Relaxed point defects in MnP4 (C2/c)

Each is one defect in a periodic cell, named by the atoms that it adds and removes. Nearby atoms may have rearranged, and its site needn't be the most stable one. Unless it was free, the lattice is the bulk crystal's, which may come from another functional.

Ni in place of one Mn atom (Mn23NiP96, charge -4, atomic moments summing to 5 μB), loosely relaxed in r2SCAN:
120
Lattice="5.2374 -7.6261 0.0014 5.2374 7.6261 0.0014 -1.8409 0 21.6801" pbc="T T T"
P 5.963 -3.358 0.78
P 0.717 -0.817 0.83
P 5.956 1.72 0.842
P 8.023 -0.912 1.049
P 2.789 -3.457 1.055
P 2.792 1.628 1.069
Mn 4.33 -1.89 1.512
Mn 9.55 0.659 1.524
Mn 4.32 3.2 1.544
P 5.921 -5.425 1.6
P 5.933 -0.357 1.631
P 5.928 4.738 1.628
P 7.918 -2.95 1.806
P 2.682 -0.414 1.808
P 7.915 2.131 1.816
P 6.629 -4.982 3.642
P 1.401 -2.448 3.658
P 4.67 -2.406 3.668
P 6.634 0.091 3.678
P 9.917 0.141 3.667
P 4.668 2.688 3.695
Mn 3.018 -0.967 3.904
Mn 8.244 1.57 3.922
Mn 3.008 4.136 3.919
P 4.558 -4.502 4.317
P 4.569 0.581 4.349
P 4.572 5.675 4.338
P 1.449 0.679 4.613
P 6.68 3.212 4.646
P 6.672 -1.877 4.664
P 2.98 -1.863 6.125
P 8.239 0.642 6.182
P 3.008 3.207 6.155
P 5.095 -4.517 6.466
P 5.09 0.592 6.518
P 5.095 5.696 6.514
Mn 1.465 1.611 6.72
Mn 6.675 4.133 6.803
Mn 6.627 -0.994 6.916
P 2.998 -5.01 7.149
P 4.937 -2.421 7.114
P 2.99 0.102 7.12
P -0.209 0.169 7.166
P 4.989 2.687 7.167
P 3.015 5.156 7.174
P 1.531 1.985 8.933
P 1.557 -3.086 9.005
P 6.843 -0.519 9.054
P 3.541 -5.5 9.247
P 3.568 -0.436 9.195
Mn 5.172 -1.976 9.297
P 3.559 4.599 9.251
Mn 5.132 3.041 9.423
Ni -0.145 0.487 9.493
P 6.679 -3.614 9.719
P 1.494 -1.066 9.782
P 6.694 1.526 9.791
P 3.518 -3.433 10.046
P 3.473 1.61 10.035
P 8.714 -0.998 10.118
P 5.018 -1.725 11.621
P 5.007 3.343 11.671
P -0.248 0.825 11.767
P 1.848 -1.629 11.915
P 7.085 0.917 11.924
P 1.833 3.447 11.881
Mn 3.387 -3.181 12.373
Mn 8.602 -0.663 12.414
P 4.973 0.343 12.447
Mn 3.363 1.883 12.375
P 4.987 -4.72 12.494
P 4.979 5.418 12.471
P 6.962 -2.14 12.649
P 1.723 0.415 12.678
P 6.969 2.959 12.663
P 5.692 -5.159 14.539
P 3.721 -2.679 14.534
P 5.682 -0.102 14.495
P 3.726 2.397 14.525
P 5.69 4.99 14.51
P 8.96 -0.15 14.554
Mn 2.065 -4.125 14.759
Mn 7.292 -1.599 14.767
Mn 2.056 0.971 14.777
P 3.622 -5.668 15.198
P 3.612 -0.58 15.176
P 3.619 4.489 15.184
P 5.723 -3.197 15.533
P 0.494 -0.671 15.503
P 5.735 1.869 15.482
P 2.036 -3.221 16.99
P 7.301 -0.667 17.011
P 2.043 1.891 17.032
P 4.144 -0.56 17.326
P 4.149 4.492 17.347
P 4.144 -5.673 17.365
Mn 0.5 -1.593 17.642
Mn 5.732 0.956 17.634
Mn 5.681 -4.087 17.756
P 2.061 -5.178 17.992
P 4.004 -2.659 17.976
P -1.182 -0.142 18.018
P 2.061 -0.078 18.002
P 4.05 2.408 18.024
P 2.071 5.014 18.023
P 0.66 -2.023 19.846
P 5.89 0.532 19.844
P 0.699 3.045 19.892
P 2.665 -4.646 20.05
Mn 4.284 -3.107 20.148
P 2.68 0.442 20.071
P 2.677 5.547 20.083
Mn -0.994 -0.529 20.257
Mn 4.234 2.015 20.259
P 5.804 -1.506 20.588
P 0.574 1.003 20.628
P 5.8 3.572 20.609
P 2.628 -1.635 20.866
P 7.843 0.928 20.882
P 2.626 3.483 20.914
